Relaxed point defects in AsILa4O4 (Cmmm)

Each is one defect in a periodic cell, named by the atoms that it adds and removes. Nearby atoms may have rearranged, and its site needn't be the most stable one. Unless it was free, the lattice is the bulk crystal's, which may come from another functional.

One O vacancy (As6I6La24O23, charge +2), loosely relaxed in r2SCAN+rVV10:
59
Lattice="0 0 11.5296 6.4735 -8.6595 5.7648 6.4735 8.6595 5.7648" pbc="T T T"
La 1.84 -0.097 3.036
O 3.238 1.441 4.075
O 3.197 -1.466 4.319
O 3.277 4.348 4.315
As 0.024 -0.031 5.721
La 4.404 -5.776 5.762
La 4.4 -0.024 5.751
La 4.433 5.794 5.795
O 3.243 -1.449 7.231
O 3.236 1.437 7.195
La 4.478 -2.91 8.63
I 6.48 0.009 8.582
La 8.484 2.878 8.634
I 6.49 -5.769 8.665
La 8.493 -2.901 8.658
La 2.024 0.012 8.663
La 4.443 2.873 8.659
I 6.457 5.723 8.661
O 9.715 1.442 10.049
O 3.268 -1.44 10.053
O 9.734 -1.438 10.058
O 3.228 1.45 10.115
O 9.675 4.324 10.061
La 4.41 -5.754 11.511
La 8.543 -5.759 11.504
As 6.469 -2.822 11.501
La 4.524 -0.132 11.453
La 8.541 0 11.523
La 4.405 5.742 11.532
As 0.12 0.077 11.622
As 6.343 2.799 11.618
La 8.51 5.744 11.56
O 3.229 -4.304 12.995
O 9.684 -4.335 12.988
O 9.722 -1.44 12.992
O 3.267 -1.3 13.026
O 9.704 1.441 12.992
O 3.203 4.185 13.022
O 9.709 4.318 12.997
I 6.458 -5.78 14.351
La 4.452 -2.876 14.429
La 8.464 -2.862 14.385
I 6.459 -0.008 14.434
La 10.93 0.006 14.411
La 8.489 2.882 14.413
I 6.496 5.826 14.431
La 4.63 2.983 14.561
O 9.679 -4.325 15.814
O 9.715 -1.453 15.829
O 9.713 1.447 15.832
O 9.693 4.347 15.834
La 8.423 -5.64 17.212
As 6.479 -2.951 17.251
La 8.539 -0.018 17.277
As 6.446 2.92 17.254
La 8.546 5.806 17.302
O 9.709 1.441 18.743
O 9.729 -1.48 18.758
La 10.936 0.001 20.164

One I vacancy (As6I5La24O24, charge +1), loosely relaxed in r2SCAN+rVV10:
59
Lattice="0 0 11.5296 6.4735 -8.6595 5.7648 6.4735 8.6595 5.7648" pbc="T T T"
La 1.985 0 2.873
O 3.224 -1.44 4.283
O 3.218 1.447 4.282
As 0.004 0.002 5.723
La 4.414 0.004 5.743
La 4.402 -5.785 5.753
La 4.403 5.787 5.757
O 3.265 -4.316 7.225
O 3.226 -1.442 7.23
O 3.23 1.438 7.229
O 3.255 4.309 7.223
I 6.476 -5.674 8.644
La 4.454 -2.856 8.643
La 8.495 -2.857 8.641
La 1.993 0.001 8.642
I 6.481 0.003 8.638
La 4.448 2.86 8.643
La 8.498 2.856 8.64
I 6.479 5.677 8.643
O 3.256 -4.309 10.059
O 9.689 -4.307 10.059
O 3.232 -1.437 10.052
O 9.717 -1.436 10.051
O 3.223 1.446 10.053
O 9.722 1.443 10.051
O 3.263 4.317 10.061
O 9.681 4.32 10.058
La 4.405 -5.782 11.527
La 8.543 -5.785 11.525
La 4.411 0.001 11.54
La 8.535 0 11.538
La 4.405 5.788 11.529
La 8.54 5.785 11.528
As 12.936 0.005 11.565
As 6.477 -2.701 11.705
As 6.473 2.706 11.698
O 3.223 -1.444 13
O 9.729 -1.444 13
O 3.233 1.442 13.004
O 9.721 1.442 13.001
I 6.476 -5.78 14.396
La 4.461 -2.887 14.409
La 8.489 -2.889 14.405
La 10.965 0.002 14.406
La 4.46 2.893 14.409
La 8.487 2.89 14.407
I 6.479 5.776 14.399
O 9.719 -1.439 15.809
O 9.729 1.446 15.813
As 6.482 -2.7 17.117
As 6.476 2.695 17.115
La 8.545 -5.787 17.287
La 8.53 0 17.268
La 8.546 5.79 17.285
O 9.683 -4.313 18.754
O 9.721 -1.442 18.759
O 9.715 1.439 18.755
O 9.693 4.312 18.754
La 10.956 0.003 20.169

One I vacancy (As6I5La24O24, charge -1), relaxed in r2SCAN+rVV10:
59
Lattice="0 0 11.5296 6.4735 -8.6595 5.7648 6.4735 8.6595 5.7648" pbc="T T T"
La 2.01 0 2.877
O 3.244 -4.314 4.288
O 3.225 -1.441 4.299
O 3.211 1.452 4.289
O 3.246 4.327 4.289
La 4.455 0.002 5.714
La 4.41 -5.772 5.755
La 4.408 5.772 5.753
O 3.25 -1.448 7.222
O 3.257 1.442 7.227
I 6.472 -5.765 8.63
La 4.46 -2.892 8.642
La 8.484 -2.893 8.641
La 2.032 0 8.643
I 6.475 0.003 8.642
La 4.464 2.895 8.641
La 8.488 2.895 8.639
I 6.477 5.769 8.654
O 3.257 -1.441 10.06
O 9.691 -1.44 10.056
O 3.252 1.45 10.059
O 9.697 1.45 10.061
La 4.41 -5.768 11.528
La 8.541 -5.77 11.529
As 6.463 -2.865 11.541
As 0.003 0.004 11.501
La 4.406 5.778 11.529
La 8.539 5.773 11.526
As 6.472 8.657 11.541
La 4.458 0.001 11.573
La 8.494 0 11.57
As 6.482 2.849 11.555
O 3.25 -4.323 12.994
O 9.702 -4.325 12.994
O 9.738 -1.451 12.994
O 3.215 -1.447 12.991
O 3.225 1.446 12.987
O 9.724 1.443 12.984
O 3.24 4.32 12.993
O 9.705 4.316 12.994
I 6.475 -5.761 14.405
La 4.506 -2.832 14.407
La 8.445 -2.836 14.407
La 10.939 0.003 14.406
La 4.503 2.838 14.405
La 8.443 2.834 14.404
I 6.473 5.765 14.405
O 9.708 -4.318 15.819
O 9.724 -1.443 15.825
O 9.734 1.449 15.821
O 9.699 4.326 15.817
La 8.49 0.001 17.24
La 8.542 -5.776 17.283
As 6.465 -2.845 17.26
As 6.484 2.867 17.272
La 8.539 5.77 17.284
O 9.696 -1.448 18.754
O 9.692 1.444 18.752
La 10.916 0.003 20.17

One As vacancy (As5I6La24O24, charge +3), loosely relaxed in r2SCAN+rVV10:
59
Lattice="0 0 11.5296 6.4735 -8.6595 5.7648 6.4735 8.6595 5.7648" pbc="T T T"
La 2.093 0.003 3.008
O 3.305 -1.424 4.308
O 3.3 1.437 4.309
La 4.328 -5.6 5.756
As 0.001 0 5.761
La 4.526 0.006 5.756
La 4.335 5.609 5.758
O 3.299 -1.427 7.204
O 3.308 1.431 7.209
I 6.474 -5.917 8.467
La 2.092 0.003 8.507
I 6.476 5.922 8.459
La 4.482 -2.881 8.646
La 8.466 2.887 8.646
La 8.468 -2.882 8.654
I 6.472 0.004 8.725
La 4.484 2.887 8.657
O 3.301 -4.385 10.041
O 9.659 -4.384 10.043
O 3.299 4.39 10.04
O 9.644 4.394 10.04
O 3.17 -1.447 10.064
O 9.78 -1.448 10.063
O 3.157 1.455 10.067
O 9.792 1.454 10.069
La 4.456 -5.829 11.524
La 8.498 -5.828 11.524
As 6.471 -3.031 11.527
La 4.357 0.004 11.524
La 8.593 0.001 11.523
As 6.478 3.034 11.518
La 4.453 5.829 11.521
La 8.491 5.834 11.518
O 3.308 -4.387 13.005
O 9.654 -4.383 13.002
O 9.796 -1.451 12.978
O 3.156 -1.448 12.976
O 3.169 1.454 12.982
O 9.781 1.454 12.979
O 3.295 4.388 13.004
O 9.65 4.392 13.002
I 6.468 0.007 14.32
La 4.486 -2.879 14.398
La 8.468 -2.88 14.389
La 4.486 2.886 14.391
La 8.469 2.887 14.398
La 10.856 0.003 14.537
I 6.469 -5.92 14.584
I 6.471 5.919 14.582
O 9.646 -1.426 15.837
O 9.651 1.433 15.84
La 8.619 -5.6 17.285
As 6.47 -2.872 17.284
La 8.425 0 17.286
As 6.474 2.878 17.29
La 8.621 5.605 17.287
O 9.652 -1.431 18.735
O 9.646 1.429 18.738
La 10.858 0.002 20.04

One La vacancy (As6I6La23O24, charge -3), relaxed in r2SCAN+rVV10:
59
Lattice="0 0 11.5296 6.4735 -8.6595 5.7648 6.4735 8.6595 5.7648" pbc="T T T"
La 2.056 0.002 2.826
O 3.269 -4.31 4.273
O 3.306 -1.423 4.314
O 3.301 1.432 4.317
O 3.277 4.318 4.273
La 4.383 -5.77 5.76
La 4.485 0.003 5.76
La 4.382 5.775 5.76
O 3.302 -1.426 7.206
O 3.309 1.424 7.207
O 3.273 4.315 7.25
O 3.279 -4.318 7.251
I 6.436 -5.781 8.614
La 8.482 -2.911 8.627
La 8.482 2.913 8.624
I 6.442 5.787 8.619
La 4.474 -2.841 8.72
La 2.053 0.002 8.693
I 6.46 0.004 8.739
La 4.474 2.848 8.719
O 3.06 -1.591 9.932
O 3.05 1.607 9.927
O 3.271 -4.372 10.066
O 9.648 -1.434 10.07
O 9.655 1.443 10.07
O 3.282 4.384 10.066
As 6.468 -8.653 11.523
La 4.452 -5.773 11.527
La 8.587 -5.809 11.527
As 6.575 -3.161 11.521
La 8.436 0 11.527
As 12.83 0.001 11.529
As 6.579 3.165 11.531
La 4.456 5.781 11.528
La 8.588 5.81 11.527
O 3.28 -4.379 12.988
O 9.659 -1.442 12.983
O 9.649 1.439 12.981
O 3.273 4.379 12.986
O 3.055 -1.598 13.122
O 3.058 1.601 13.121
La 4.475 -2.842 14.335
I 6.461 0 14.312
La 4.476 2.848 14.331
I 6.441 -5.782 14.433
La 8.483 -2.912 14.427
La 10.924 0.004 14.38
La 8.48 2.913 14.425
I 6.438 5.79 14.431
O 9.711 -1.423 15.808
O 9.718 1.433 15.806
La 8.547 -5.823 17.29
As 6.532 -2.843 17.29
La 8.537 0.001 17.289
As 6.533 2.852 17.291
La 8.549 5.828 17.289
O 9.719 -1.429 18.775
O 9.71 1.429 18.775
La 10.925 0.004 20.203

One interstitial O atom (As6I6La24O25, charge -2), relaxed in r2SCAN+rVV10:
61
Lattice="0 0 11.5296 6.4735 -8.6595 5.7648 6.4735 8.6595 5.7648" pbc="T T T"
La 2.003 -0.014 2.876
O 3.227 -1.432 4.299
O 3.222 1.443 4.303
O 3.227 4.309 4.303
O 6.47 -5.922 5.788
La 4.39 -5.761 5.773
As 6.471 -2.533 5.777
La 4.423 -0.007 5.776
As 6.471 2.87 5.773
La 4.425 5.758 5.775
As 6.474 8.179 5.764
O 3.22 -1.437 7.249
O 3.232 1.438 7.245
O 3.218 4.306 7.247
La 4.466 -2.889 8.645
La 8.479 -2.893 8.646
La 2.003 -0.015 8.674
I 6.473 0.018 8.68
La 4.471 2.878 8.653
La 8.472 2.876 8.651
I 6.471 5.732 8.686
I 6.472 -5.782 8.833
O 3.274 1.393 10.037
O 9.672 1.396 10.037
O 3.29 4.375 10.033
O 9.648 4.381 10.031
O 3.252 -1.465 10.062
O 9.691 -1.462 10.061
La 4.414 -5.784 11.539
La 8.53 -5.787 11.539
As 6.471 -2.812 11.543
La 4.431 -0.022 11.539
La 8.517 -0.023 11.538
As 6.472 2.864 11.537
La 4.433 5.787 11.538
La 8.505 5.788 11.537
As 6.47 8.576 11.54
O 3.246 -1.467 13.017
O 9.7 -1.468 13.018
O 3.283 1.387 13.04
O 9.664 1.393 13.038
O 3.284 4.37 13.045
O 9.657 4.374 13.046
I 6.476 -5.779 14.256
La 4.465 -2.889 14.432
La 8.48 -2.891 14.429
I 6.472 0.018 14.403
La 10.941 -0.012 14.407
La 4.47 2.878 14.426
La 8.475 2.877 14.425
I 6.468 5.727 14.387
O 9.715 -1.431 15.827
O 9.72 1.441 15.833
O 9.719 4.31 15.832
La 8.552 -5.769 17.303
La 8.519 -0.009 17.304
La 8.521 5.756 17.304
O 9.723 -1.44 18.778
O 9.712 1.438 18.773
O 9.727 4.303 18.778
La 10.941 -0.014 20.202

One interstitial I atom (As6I7La24O24, charge +1), relaxed in r2SCAN+rVV10:
61
Lattice="0 0 11.5296 6.4735 -8.6595 5.7648 6.4735 8.6595 5.7648" pbc="T T T"
La 2.026 -0.05 2.962
O 3.331 -1.458 4.346
O 3.344 -4.394 4.35
O 3.193 1.391 4.411
La 4.431 -5.865 5.844
La 2.202 -2.859 5.811
As 6.476 2.855 5.797
La 4.404 5.634 5.79
As 6.471 -2.95 5.915
La 4.453 -0.012 5.865
O 3.312 -1.455 7.334
O 3.157 1.37 7.27
I 6.476 6.077 8.306
La 4.348 2.849 8.632
La 8.603 2.843 8.636
I 6.48 -5.86 8.691
La 4.516 -2.953 8.69
La 8.436 -2.955 8.689
La 1.985 -0.076 8.715
I 6.474 0.047 8.787
O 3.334 -4.415 10.137
O 9.614 -4.418 10.138
O 3.204 -1.558 10.106
O 9.752 -1.56 10.103
O 3.265 1.366 10.14
O 9.69 1.361 10.141
As 6.472 4.221 10.257
La 4.534 -5.86 11.601
La 8.414 -5.865 11.601
As 6.476 -2.897 11.578
La 4.332 -0.205 11.598
La 8.623 -0.208 11.595
As 6.475 8.595 11.583
I 6.48 2.261 12.108
O 3.33 -4.4 13.022
O 9.618 -4.399 13.018
O 3.201 -1.555 13.064
O 9.752 -1.56 13.063
O 3.276 1.358 13.085
O 9.674 1.36 13.084
O 3.258 4.246 13.067
O 9.694 4.246 13.07
I 6.472 5.632 14.357
I 6.473 -5.828 14.501
La 4.522 -2.948 14.466
La 8.425 -2.947 14.463
La 10.924 -0.048 14.493
I 6.471 -0.147 14.599
La 4.388 2.819 14.607
La 8.561 2.82 14.607
O 9.603 -4.391 15.878
O 9.613 -1.45 15.874
O 9.755 1.392 15.941
La 10.743 -2.855 17.339
La 8.548 5.636 17.321
As 6.479 8.641 17.276
La 8.521 -5.865 17.37
La 8.491 -0.01 17.393
O 9.794 1.37 18.798
O 9.633 -1.452 18.862
La 10.968 -0.077 20.238

One interstitial I atom (As6I7La24O24, charge -1), relaxed in r2SCAN+rVV10:
61
Lattice="0 0 11.5296 6.4735 -8.6595 5.7648 6.4735 8.6595 5.7648" pbc="T T T"
La 2.082 0.094 2.999
O 3.191 -4.213 4.277
O 3.355 -1.323 4.309
O 3.284 1.507 4.368
La 2.089 -2.721 5.701
La 4.312 -5.555 5.798
La 4.513 0.095 5.815
As 6.472 2.878 5.808
La 4.302 5.734 5.794
I 6.459 -7.759 6.267
O 3.307 -1.385 7.223
O 3.169 -4.206 7.252
O 3.275 1.464 7.254
I 6.475 -0.028 8.649
I 6.468 5.892 8.616
La 4.502 -2.839 8.656
La 8.441 -2.841 8.662
La 2.047 -0.052 8.662
La 4.468 2.905 8.684
La 8.481 2.904 8.677
I 6.475 -5.556 8.945
O 3.328 -4.336 10.063
O 9.627 -4.332 10.064
O 3.374 -1.402 10.072
O 9.58 -1.401 10.071
O 3.171 1.493 10.102
O 9.774 1.491 10.1
As 6.472 2.619 11.356
As 6.471 -8.578 11.48
La 4.456 -5.783 11.604
La 8.5 -5.781 11.603
La 4.436 0.084 11.562
La 8.509 0.086 11.56
As 6.475 -2.782 11.703
O 3.344 -4.366 13.082
O 9.614 -4.357 13.084
O 3.216 -1.361 13.05
O 9.728 -1.361 13.051
O 3.232 1.538 13.058
O 9.706 1.544 13.059
I 6.464 5.486 13.658
La 4.519 -2.815 14.399
La 8.426 -2.818 14.395
I 6.474 0.097 14.445
I 6.471 -5.819 14.489
La 10.857 0.097 14.533
La 4.47 2.962 14.457
La 8.472 2.967 14.463
O 9.743 -4.22 15.809
O 9.585 -1.321 15.84
O 9.658 1.507 15.9
As 6.484 7.103 16.164
La 10.841 -2.724 17.235
La 8.621 -5.561 17.325
As 6.469 -2.895 17.283
La 8.426 0.097 17.345
La 8.652 5.727 17.324
O 9.764 -4.216 18.784
O 9.629 -1.385 18.756
O 9.673 1.463 18.781
La 10.901 -0.053 20.19

One interstitial La atom (As6I6La25O24, charge +3), loosely relaxed in r2SCAN+rVV10:
61
Lattice="0 0 11.5296 6.4735 -8.6595 5.7648 6.4735 8.6595 5.7648" pbc="T T T"
La 1.952 -0.037 2.959
O 3.209 -1.461 4.311
O 3.147 1.416 4.36
As 6.484 -3.113 5.777
La 4.369 -0.081 5.774
As 6.377 2.905 5.781
O 3.207 -1.462 7.241
O 3.154 1.413 7.19
La 4.475 2.899 8.263
La 8.465 -2.933 8.524
La 1.952 -0.038 8.589
La 8.404 2.884 8.648
I 6.438 5.806 8.634
I 6.372 -5.808 8.692
La 4.427 -2.936 8.671
I 6.368 -0.027 8.655
O 3.636 4.51 9.946
O 9.593 -1.472 10.038
O 9.637 4.346 10.048
O 9.552 -4.377 10.106
O 3.13 -1.48 10.074
O 9.627 1.41 10.053
O 3.072 1.484 10.105
La 4.332 -5.765 11.542
La 8.308 -5.795 11.538
As 6.343 -2.89 11.542
La 10.733 -2.843 11.535
La 4.361 -0.32 11.544
La 8.421 -0.053 11.536
As 12.747 -0.12 11.543
As 6.958 2.832 11.539
La 10.681 2.899 11.539
La 4.227 3.033 11.531
La 8.479 5.764 11.542
O 9.554 -4.375 12.963
O 3.123 -1.483 13.009
O 9.602 -1.477 13.035
O 9.619 1.406 13.023
O 3.086 1.487 12.978
O 9.646 4.341 13.037
O 3.634 4.505 13.117
I 6.368 -5.805 14.39
La 4.423 -2.937 14.412
I 6.373 -0.022 14.427
La 10.837 0.035 14.39
La 8.405 2.885 14.432
I 6.438 5.801 14.446
La 8.461 -2.933 14.542
La 4.47 2.892 14.806
O 9.614 4.323 15.85
O 9.591 -1.334 15.864
O 9.619 1.467 15.851
La 7.75 -6.369 17.3
La 11 -2.388 17.297
As 12.921 0.032 17.302
La 8.378 0.1 17.304
La 8.394 5.691 17.306
O 9.604 -1.338 18.74
O 9.611 1.462 18.758
O 9.62 4.318 18.762
La 10.84 0.035 20.215

O in place of one I atom (As6I5La24O25, charge -1), loosely relaxed in r2SCAN+rVV10:
60
Lattice="0 0 11.5296 6.4735 -8.6595 5.7648 6.4735 8.6595 5.7648" pbc="T T T"
As 0.003 0.004 0.03
La 1.999 -0.002 2.855
O 3.256 -1.445 4.249
O 3.251 1.449 4.247
O 3.235 4.325 4.273
La 4.629 0 5.575
La 4.406 -5.775 5.74
La 4.411 5.774 5.74
As 6.47 -3.155 5.792
As 0 -0.001 5.751
As 6.474 3.155 5.807
O 3.285 -1.47 7.181
O 3.295 1.463 7.183
La 2.057 -0.004 8.55
La 4.46 -2.898 8.602
La 8.483 -2.899 8.602
I 6.474 -0.006 8.558
La 4.465 2.895 8.603
La 8.482 2.894 8.601
I 6.477 -5.758 8.713
I 6.472 5.758 8.716
O 3.238 -1.443 10.009
O 9.703 -1.441 10.009
O 3.23 1.445 10.01
O 9.709 1.444 10.01
O 3.244 4.336 10.037
O 9.7 4.341 10.036
La 4.376 -5.814 11.507
La 8.568 -5.815 11.505
La 4.411 -0.001 11.492
La 8.534 -0.004 11.491
La 4.378 5.811 11.506
La 8.564 5.81 11.505
As 6.479 -2.676 11.656
As 6.478 2.677 11.66
O 3.272 -4.319 12.988
O 9.676 -4.318 12.987
O 3.237 -1.434 12.987
O 9.705 -1.438 12.986
O 3.245 1.424 12.986
O 9.698 1.425 12.986
O 3.261 4.31 12.987
O 9.681 4.309 12.985
I 6.472 -5.793 14.364
La 4.503 -2.86 14.39
La 8.445 -2.865 14.392
La 10.945 -0.001 14.383
La 4.495 2.859 14.385
La 8.447 2.859 14.388
I 6.473 5.79 14.364
O 6.472 0.006 15.731
O 9.688 -1.448 15.775
O 9.691 1.446 15.778
O 9.712 4.325 15.801
La 8.312 -0.006 17.102
La 8.536 -5.774 17.27
La 8.539 5.768 17.27
O 9.663 -1.473 18.716
O 9.65 1.461 18.71
La 10.888 0.001 20.081

O in place of one As atom (As5I6La24O25, charge +1), loosely relaxed in r2SCAN+rVV10:
60
Lattice="0 0 11.5296 6.4735 -8.6595 5.7648 6.4735 8.6595 5.7648" pbc="T T T"
La 1.885 0.001 2.807
O 3.236 -1.458 4.272
O 3.23 1.468 4.268
La 4.453 0.005 5.661
La 4.366 -5.661 5.762
La 4.371 5.669 5.761
O 3.204 -4.285 7.22
O 3.277 -1.425 7.179
O 3.28 1.426 7.18
O 6.474 -8.653 7.262
La 2.06 0 8.489
I 6.476 -5.661 8.594
La 4.464 -2.864 8.635
La 8.481 -2.867 8.639
I 6.473 0.001 8.649
La 4.461 2.868 8.639
La 8.484 2.866 8.635
I 6.474 5.661 8.589
O 3.262 -4.338 10.042
O 9.689 -4.337 10.041
O 3.152 -1.436 10.038
O 9.793 -1.435 10.034
O 3.142 1.441 10.037
O 9.805 1.44 10.039
O 3.26 4.338 10.042
O 9.677 4.344 10.043
La 4.443 -5.817 11.485
La 8.507 -5.812 11.482
La 4.373 0.003 11.504
La 8.573 0.001 11.503
As 6.468 2.924 11.537
La 4.437 5.812 11.483
La 8.505 5.816 11.485
As 6.473 -2.92 11.551
As 6.475 8.653 11.564
O 3.193 -1.464 12.931
O 9.754 -1.463 12.934
O 3.198 1.46 12.934
O 9.745 1.463 12.932
O 3.275 -4.376 12.983
O 9.677 -4.371 12.98
I 6.475 0 14.328
La 11.062 0.004 14.336
La 4.462 -2.864 14.386
La 8.482 -2.868 14.38
La 4.466 2.867 14.383
La 8.481 2.866 14.387
I 6.475 -5.909 14.545
I 6.474 5.913 14.539
O 9.708 -1.46 15.798
O 9.714 1.465 15.8
La 8.494 -0.003 17.19
La 8.572 -5.667 17.29
As 6.475 -2.89 17.25
As 6.48 2.891 17.25
La 8.578 5.664 17.291
O 9.737 -4.289 18.747
O 9.671 -1.431 18.708
O 9.662 1.423 18.71
La 10.887 0.002 20.018

I in place of one O atom (As6I7La24O23, charge +1), loosely relaxed in r2SCAN+rVV10:
60
Lattice="0 0 11.5296 6.4735 -8.6595 5.7648 6.4735 8.6595 5.7648" pbc="T T T"
La 1.783 -0.178 3.258
O 3.205 -1.49 4.344
O 3.24 1.451 4.388
La 4.416 -5.833 5.733
As 6.417 -2.829 5.74
La 4.399 -0.023 5.819
As 6.503 2.887 5.801
La 4.425 5.889 5.813
O 3.222 -1.487 7.25
O 3.241 1.437 7.23
I 6.478 -5.785 8.64
La 4.474 -2.966 8.563
La 8.489 -2.864 8.648
I 6.509 -0.006 8.572
La 8.47 2.881 8.63
I 6.443 5.726 8.646
La 2.019 0.033 8.715
La 4.443 2.856 8.716
O 3.267 -1.531 10.036
O 9.712 1.441 10.029
O 3.2 1.467 9.965
O 9.744 -4.276 10.125
O 9.692 -1.418 10.06
O 9.718 4.312 10.056
La 4.745 -0.522 11.334
La 4.4 -5.776 11.504
As 6.531 -2.963 11.507
As 12.861 -0.026 11.523
La 8.526 0.062 11.501
As 6.568 2.925 11.509
La 8.535 -5.76 11.584
La 8.512 5.669 11.564
La 4.437 5.787 11.553
I 3.313 1.457 12.889
O 9.712 -4.295 13.016
O 3.298 -1.565 12.951
O 9.676 -1.398 12.985
O 9.709 1.44 12.982
O 9.743 4.277 12.979
I 6.424 -5.769 14.336
La 8.469 -2.819 14.342
La 4.455 -2.917 14.417
I 6.48 0.003 14.41
La 10.939 0.016 14.398
La 8.481 2.865 14.386
I 6.509 5.824 14.415
La 4.732 3.077 14.866
O 9.683 -4.247 15.805
O 9.721 -1.427 15.807
O 9.711 1.443 15.805
O 9.688 4.311 15.802
La 8.215 -5.304 17.098
La 8.546 -0.005 17.271
As 12.934 -0.013 17.302
La 8.504 5.743 17.311
O 9.619 -4.207 18.706
O 9.707 1.439 18.736
O 9.708 4.292 18.75
O 9.718 -1.415 18.756
La 10.95 0.002 20.159

I in place of one As atom (As5I7La24O24, charge +2), loosely relaxed in r2SCAN+rVV10:
60
Lattice="0 0 11.5296 6.4735 -8.6595 5.7648 6.4735 8.6595 5.7648" pbc="T T T"
La 2.06 0.005 2.987
O 3.282 -1.425 4.308
O 3.279 1.437 4.307
La 4.351 -5.641 5.761
La 4.499 0.005 5.761
La 4.352 5.645 5.763
O 3.276 -1.433 7.207
O 3.285 1.432 7.211
La 2.067 0 8.529
I 6.479 -5.816 8.59
I 6.48 5.822 8.588
La 4.475 -2.876 8.655
La 8.47 -2.879 8.656
I 6.468 0 8.682
La 4.478 2.882 8.658
La 8.467 2.876 8.654
O 3.273 -4.366 10.047
O 9.677 -4.366 10.048
O 3.271 4.368 10.048
O 9.666 4.373 10.047
O 3.174 -1.448 10.057
O 9.771 -1.448 10.055
O 3.167 1.453 10.058
O 9.781 1.452 10.057
As 6.473 -8.656 11.532
La 4.438 -5.809 11.522
La 8.509 -5.809 11.52
As 6.478 -2.937 11.529
La 4.37 -0.003 11.523
La 8.58 -0.005 11.521
As 6.471 2.928 11.529
La 4.437 5.809 11.52
La 8.503 5.812 11.52
O 3.283 -4.372 13.001
O 9.666 -4.37 12.998
O 3.163 -1.447 12.99
O 9.782 -1.45 12.988
O 3.18 1.447 12.989
O 9.767 1.449 12.99
O 3.271 4.366 12.999
O 9.67 4.37 12.998
La 4.473 -2.871 14.392
La 8.475 -2.873 14.387
I 6.477 0.001 14.365
La 4.478 2.879 14.392
La 8.471 2.879 14.393
I 6.478 -5.824 14.466
La 10.881 -0.001 14.517
I 6.472 5.826 14.466
O 9.657 -1.427 15.839
O 9.666 1.432 15.839
I 6.475 -8.655 17.279
La 8.59 -5.645 17.29
As 6.477 -2.91 17.282
La 8.442 0.001 17.29
As 6.473 2.912 17.284
La 8.598 5.641 17.29
O 9.667 -1.437 18.737
O 9.663 1.429 18.738
La 10.88 -0.002 20.059

As in place of one O atom (As7I6La24O23, charge -1), relaxed in r2SCAN+rVV10:
60
Lattice="0 0 11.5296 6.4735 -8.6595 5.7648 6.4735 8.6595 5.7648" pbc="T T T"
La 1.875 -0.159 3.095
O 3.286 -4.335 4.278
O 3.286 -1.477 4.335
O 3.226 1.461 4.468
La 4.437 -5.808 5.744
La 4.425 0.019 5.788
As 6.497 2.898 5.803
La 4.375 5.839 5.788
O 3.279 -4.356 7.225
O 3.245 -1.463 7.24
O 3.24 1.439 7.243
I 6.438 -5.791 8.646
La 4.463 -2.922 8.63
La 8.469 -2.877 8.606
I 6.502 -0.001 8.598
La 8.484 2.888 8.647
I 6.43 5.736 8.64
La 1.995 0.014 8.651
La 4.472 2.866 8.66
O 3.168 -1.516 10.027
O 3.227 1.438 9.962
O 9.714 1.446 10.043
O 3.302 4.382 10.045
O 9.658 -4.276 10.12
O 9.657 -1.422 10.053
La 4.521 -0.24 11.373
La 4.406 -5.781 11.511
As 6.458 -2.898 11.528
La 8.511 0.042 11.513
As 12.81 -0.042 11.487
As 6.617 2.946 11.476
La 8.569 5.716 11.532
La 8.508 -5.784 11.562
La 4.47 5.803 11.555
O 9.694 -4.314 13.018
O 3.156 -1.605 12.997
O 9.666 -1.424 13
As 3.294 1.437 13.025
O 9.712 1.441 12.988
I 6.438 -5.764 14.376
La 4.473 -2.887 14.361
La 8.48 -2.862 14.418
I 6.521 0.008 14.415
La 10.943 0.006 14.39
La 8.478 2.872 14.379
I 6.519 5.81 14.405
La 4.606 3.062 14.672
O 9.729 -1.428 15.817
O 9.713 1.44 15.804
O 9.687 4.305 15.805
La 8.438 -5.575 17.169
As 6.489 -2.876 17.294
La 8.543 -0.002 17.277
As 12.926 -0.013 17.333
La 8.474 5.718 17.307
O 9.707 1.439 18.747
O 9.721 4.276 18.747
O 9.769 -4.179 18.777
O 9.71 -1.402 18.756
La 10.939 -0.001 20.179
